Relaxed structures from a DFT study of La in place of Hf at the 180° domain wall on (100) in polar orthorhombic (Pca21) Hf0.5Zr0.5O2

They can include metastable forms and reference structures, such as a clean host or a free molecule. Learned potentials proposed many of the starting structures, and made any amorphous part.

The defect with the wall at one place (Hf31LaO128Zr32, charge -1), relaxed in r2SCAN+rVV10:
192
Lattice="5.0629 5.039 0 -5.0629 5.039 0 -0.0854 -0.0874 41.9046" pbc="T T T"
Hf -4.946 4.939 0.157
Hf 0.117 4.939 0.157
O -2.814 5.782 0.587
O 2.248 5.782 0.587
O -1.225 3.426 1.257
O -1.225 8.465 1.257
O 1.292 3.598 1.364
O 1.292 8.637 1.364
O -0.466 0.798 1.922
O -0.466 5.837 1.922
Zr -2.414 4.906 2.437
Zr 2.649 4.905 2.437
Hf 0.072 2.57 2.766
Hf 0.072 7.609 2.766
O -3.099 6.656 3.219
O 1.964 6.656 3.219
O -1.166 3.942 3.848
O 3.897 3.942 3.848
O -3.718 3.93 3.98
O 1.345 3.93 3.98
O -0.592 1.567 4.503
O -0.591 6.606 4.503
Zr -2.454 2.555 5.045
Zr -2.454 7.594 5.045
Hf 0.077 4.894 5.381
Hf 0.077 9.933 5.381
O -3.142 5.868 5.859
O 1.921 5.868 5.859
O -1.182 3.523 6.441
O -1.182 8.562 6.441
O 1.334 3.527 6.597
O 1.334 8.566 6.597
O -0.608 0.855 7.114
O -0.608 5.893 7.114
Zr -2.461 4.902 7.667
Zr 2.602 4.901 7.667
Hf 0.065 2.559 7.998
Hf 0.065 7.598 7.998
O -3.158 6.622 8.48
O 1.905 6.622 8.48
O -1.191 3.926 9.051
O 3.872 3.926 9.05
O -3.738 3.925 9.212
O 1.325 3.925 9.213
O -0.621 1.555 9.724
O -0.621 6.594 9.724
Zr -2.473 2.548 10.287
Zr -2.473 7.587 10.287
Hf 0.056 4.892 10.617
Hf 0.056 9.932 10.616
O -3.168 5.865 11.096
O 1.893 5.866 11.096
O -1.2 3.522 11.665
O -1.199 8.561 11.662
O 1.315 3.524 11.828
O 1.315 8.562 11.828
O -0.633 0.855 12.336
O -0.633 5.893 12.337
Zr -2.481 4.896 12.908
Zr 2.582 4.897 12.907
Hf 0.048 2.553 13.237
Hf 0.049 7.59 13.235
O -3.179 6.617 13.709
O 1.885 6.617 13.711
O -1.208 3.921 14.281
O 3.855 3.919 14.272
O -3.755 3.918 14.442
O 1.307 3.919 14.446
O -0.642 1.546 14.949
O -0.64 6.584 14.951
Zr -2.49 2.544 15.529
Zr -2.489 7.582 15.527
Hf 0.041 4.889 15.86
Hf 0.042 9.926 15.853
O -3.182 5.857 16.323
O 1.876 5.862 16.326
O -1.215 3.518 16.901
O -1.213 8.559 16.876
O 1.299 3.519 17.063
O 1.299 8.551 17.056
O -0.646 0.863 17.559
O -0.65 5.889 17.575
Zr -2.501 4.892 18.146
Zr 2.576 4.889 18.143
Hf 0.034 2.55 18.479
Hf 0.041 7.576 18.486
O -3.198 6.615 18.937
O 1.873 6.6 18.96
O -1.22 3.926 19.53
O 3.858 3.913 19.462
O -3.766 3.934 19.648
O 1.307 3.922 19.683
O -0.669 1.545 20.186
O -0.624 6.592 20.235
Zr -2.522 2.546 20.774
Zr 2.575 2.571 20.758
Hf 0.02 4.821 21.124
Hf -4.985 4.937 21.084
O -3.185 5.938 21.58
O 1.78 5.938 21.688
O -1.283 8.709 22.032
O -1.207 3.35 22.172
O -3.692 3.627 22.196
O 1.296 3.53 22.334
O -0.745 5.635 22.807
O -0.484 0.782 22.934
Zr -2.525 4.876 23.414
Zr 2.641 4.89 23.436
La 0.052 7.495 23.697
Hf 0.061 2.565 23.769
O -3.029 6.699 24.217
O 2.254 6.667 24.276
O -1.195 3.931 24.847
O 1.293 3.994 24.942
O -3.696 4.014 25.033
O 3.797 4.029 24.965
O -0.382 1.678 25.661
O -0.58 6.615 25.831
Zr -2.43 2.583 26.067
Zr 2.558 2.556 26.078
Hf -4.991 4.888 26.397
Hf 0.11 4.865 26.419
O -2.933 5.764 26.837
O 2.242 5.757 26.805
O 1.22 3.332 27.576
O -1.296 3.688 27.559
O 1.217 8.372 27.564
O -1.313 8.678 27.58
O 0.131 0.718 28.312
O 0.272 5.738 28.33
Zr -2.728 4.902 28.679
Zr 2.385 4.912 28.683
Hf -0.141 2.573 29.019
Hf -0.13 7.587 28.99
O -2.096 6.681 29.441
O 2.946 6.719 29.451
O -3.936 3.971 30.121
O 1.144 3.969 30.13
O -1.386 3.935 30.238
O 3.68 3.923 30.243
O 0.5 1.613 30.798
O 0.489 6.662 30.815
Zr -2.678 2.575 31.282
Zr 2.396 2.572 31.276
Hf -0.128 4.908 31.611
Hf 4.929 4.905 31.614
O -1.997 5.87 32.113
O 3.066 5.872 32.109
O 1.129 3.538 32.712
O 1.126 8.583 32.714
O -1.39 3.536 32.853
O -1.39 8.576 32.855
O 0.534 0.861 33.394
O 0.537 5.898 33.397
Zr -2.659 4.919 33.893
Zr 2.403 4.917 33.894
Hf -0.124 2.58 34.231
Hf -0.125 7.617 34.233
O -1.975 6.645 34.743
O 3.087 6.645 34.742
O -3.929 3.942 35.317
O 1.134 3.942 35.318
O -1.383 3.954 35.462
O 3.679 3.953 35.463
O 0.545 1.583 36.011
O 0.545 6.622 36.012
Zr -2.653 2.567 36.51
Zr 2.409 2.567 36.511
Hf -0.117 4.904 36.852
Hf -0.117 9.943 36.851
O -1.972 5.872 37.358
O 3.091 5.872 37.358
O 1.139 3.544 37.932
O 1.139 8.583 37.931
O -1.382 3.517 38.052
O -1.382 8.556 38.052
O 0.517 0.836 38.651
O 0.516 5.875 38.651
Zr -2.628 4.904 39.124
Zr 2.435 4.904 39.124
Hf -0.144 2.573 39.459
Hf -0.144 7.612 39.459
O -2.101 6.707 39.932
O 2.962 6.708 39.932
O -3.848 3.853 40.547
O 1.214 3.853 40.547
O -1.305 4.065 40.644
O 3.757 4.066 40.644
O 0.195 1.664 41.284
O 0.195 6.703 41.284
Zr -2.64 2.522 41.737
Zr 2.423 2.522 41.737

The defect with the wall at one place (Hf31LaO128Zr32, charge -1), relaxed in r2SCAN+rVV10:
192
Lattice="5.0629 5.039 0 -5.0629 5.039 0 -0.0854 -0.0874 41.9046" pbc="T T T"
Hf -4.949 4.939 0.158
Hf 0.114 4.939 0.158
O -2.816 5.784 0.588
O 2.247 5.784 0.588
O -1.226 3.429 1.258
O -1.226 8.468 1.258
O 1.291 3.599 1.364
O 1.291 8.638 1.364
O -0.467 0.8 1.924
O -0.467 5.839 1.924
Zr -2.415 4.909 2.438
Zr 2.647 4.909 2.438
Hf 0.072 2.573 2.767
Hf 0.072 7.612 2.767
O -3.098 6.66 3.22
O 1.964 6.66 3.22
O -1.166 3.946 3.849
O 3.897 3.946 3.849
O -3.718 3.934 3.981
O 1.345 3.934 3.981
O -0.591 1.572 4.505
O -0.591 6.611 4.505
Zr -2.453 2.56 5.046
Zr -2.453 7.599 5.046
Hf 0.078 4.899 5.383
Hf 0.078 9.938 5.383
O -3.14 5.873 5.861
O 1.923 5.873 5.861
O -1.18 3.529 6.443
O -1.18 8.568 6.442
O 1.336 3.533 6.598
O 1.336 8.572 6.598
O -0.606 0.861 7.115
O -0.606 5.899 7.115
Zr -2.459 4.908 7.667
Zr 2.603 4.908 7.667
Hf 0.068 2.566 7.999
Hf 0.068 7.604 7.999
O -3.155 6.63 8.481
O 1.908 6.63 8.481
O -1.188 3.935 9.053
O 3.874 3.934 9.052
O -3.735 3.933 9.213
O 1.328 3.933 9.213
O -0.618 1.563 9.726
O -0.618 6.602 9.726
Zr -2.47 2.557 10.288
Zr -2.47 7.595 10.288
Hf 0.06 4.9 10.618
Hf 0.06 9.94 10.617
O -3.164 5.874 11.097
O 1.898 5.874 11.097
O -1.196 3.531 11.666
O -1.195 8.57 11.663
O 1.32 3.533 11.829
O 1.32 8.571 11.828
O -0.627 0.865 12.337
O -0.628 5.902 12.338
Zr -2.477 4.906 12.909
Zr 2.586 4.907 12.908
Hf 0.053 2.563 13.238
Hf 0.053 7.6 13.236
O -3.173 6.628 13.71
O 1.891 6.628 13.712
O -1.203 3.933 14.282
O 3.861 3.93 14.273
O -3.75 3.929 14.442
O 1.312 3.93 14.446
O -0.636 1.557 14.95
O -0.634 6.595 14.951
Zr -2.484 2.556 15.529
Zr -2.483 7.594 15.528
Hf 0.047 4.901 15.861
Hf 0.048 9.938 15.854
O -3.176 5.87 16.324
O 1.882 5.875 16.327
O -1.209 3.53 16.901
O -1.207 8.571 16.878
O 1.305 3.533 17.064
O 1.306 8.564 17.057
O -0.64 0.877 17.559
O -0.645 5.903 17.573
Zr -2.494 4.905 18.147
Zr 2.583 4.903 18.145
Hf 0.04 2.564 18.48
Hf 0.047 7.589 18.486
O -3.194 6.626 18.938
O 1.878 6.612 18.963
O -1.212 3.94 19.53
O 3.866 3.928 19.462
O -3.758 3.946 19.651
O 1.315 3.934 19.687
O -0.668 1.557 20.182
O -0.623 6.601 20.226
Zr -2.513 2.562 20.776
Zr 2.583 2.582 20.76
Hf 0.027 4.836 21.125
Hf -4.982 4.952 21.082
O -3.196 5.964 21.586
O 1.778 5.963 21.698
O -1.273 8.716 22.032
O -1.193 3.368 22.169
O -3.675 3.652 22.201
O 1.305 3.551 22.343
O -0.76 5.675 22.787
O -0.5 0.799 22.922
Zr -2.512 4.897 23.421
Zr 2.643 4.899 23.437
La 0.072 7.517 23.695
Hf 0.065 2.567 23.772
O -3.063 6.691 24.239
O 2.236 6.648 24.309
O -1.183 3.941 24.832
O 1.302 3.985 24.968
O 3.812 4.064 24.973
O -3.668 4.008 25.074
O -0.438 1.659 25.633
O -0.679 6.573 25.734
Zr -2.409 2.585 26.084
Zr 2.576 2.585 26.081
Hf -4.984 4.903 26.426
Hf 0.073 4.886 26.425
O 1.939 5.867 26.905
O -3.124 5.883 26.954
O -1.196 3.57 27.515
O -1.207 8.59 27.54
O 1.315 3.517 27.621
O 1.318 8.556 27.626
O -0.53 0.83 28.276
O -0.487 5.83 28.333
Zr -2.477 4.938 28.694
Zr 2.578 4.931 28.684
Hf 0.093 2.592 29.026
Hf 0.088 7.63 29.014
O -2.866 6.791 29.436
O 2.199 6.785 29.426
O -1.298 3.811 30.183
O 3.763 3.826 30.185
O -3.842 4.159 30.188
O 1.221 4.154 30.189
O 0.196 1.721 30.913
O 0.205 6.772 30.925
Zr -2.702 2.582 31.299
Zr 2.368 2.59 31.304
Hf -0.137 4.921 31.62
Hf 4.927 4.915 31.623
O -2.107 5.825 32.054
O 2.952 5.823 32.059
O 1.131 3.511 32.739
O 1.133 8.549 32.742
O -1.386 3.554 32.852
O -1.386 8.593 32.855
O 0.494 0.829 33.419
O 0.491 5.864 33.422
Zr -2.673 4.91 33.895
Zr 2.388 4.911 33.897
Hf -0.134 2.576 34.232
Hf -0.133 7.614 34.234
O -2.001 6.651 34.722
O 3.062 6.652 34.723
O -3.936 3.941 35.327
O 1.126 3.94 35.326
O -1.39 3.947 35.463
O 3.672 3.947 35.464
O 0.529 1.584 36.016
O 0.53 6.623 36.017
Zr -2.662 2.565 36.511
Zr 2.4 2.564 36.51
Hf -0.123 4.899 36.853
Hf -0.123 9.939 36.853
O -1.983 5.867 37.352
O 3.08 5.867 37.352
O 1.134 3.54 37.935
O 1.135 8.579 37.935
O -1.388 3.515 38.053
O -1.388 8.554 38.053
O 0.508 0.832 38.653
O 0.508 5.871 38.653
Zr -2.633 4.903 39.124
Zr 2.43 4.902 39.124
Hf -0.149 2.572 39.46
Hf -0.149 7.611 39.46
O -2.107 6.707 39.931
O 2.956 6.707 39.931
O -3.852 3.853 40.549
O 1.211 3.853 40.549
O -1.309 4.065 40.645
O 3.754 4.065 40.645
O 0.189 1.665 41.286
O 0.19 6.703 41.286
Zr -2.641 2.524 41.738
Zr 2.422 2.524 41.738
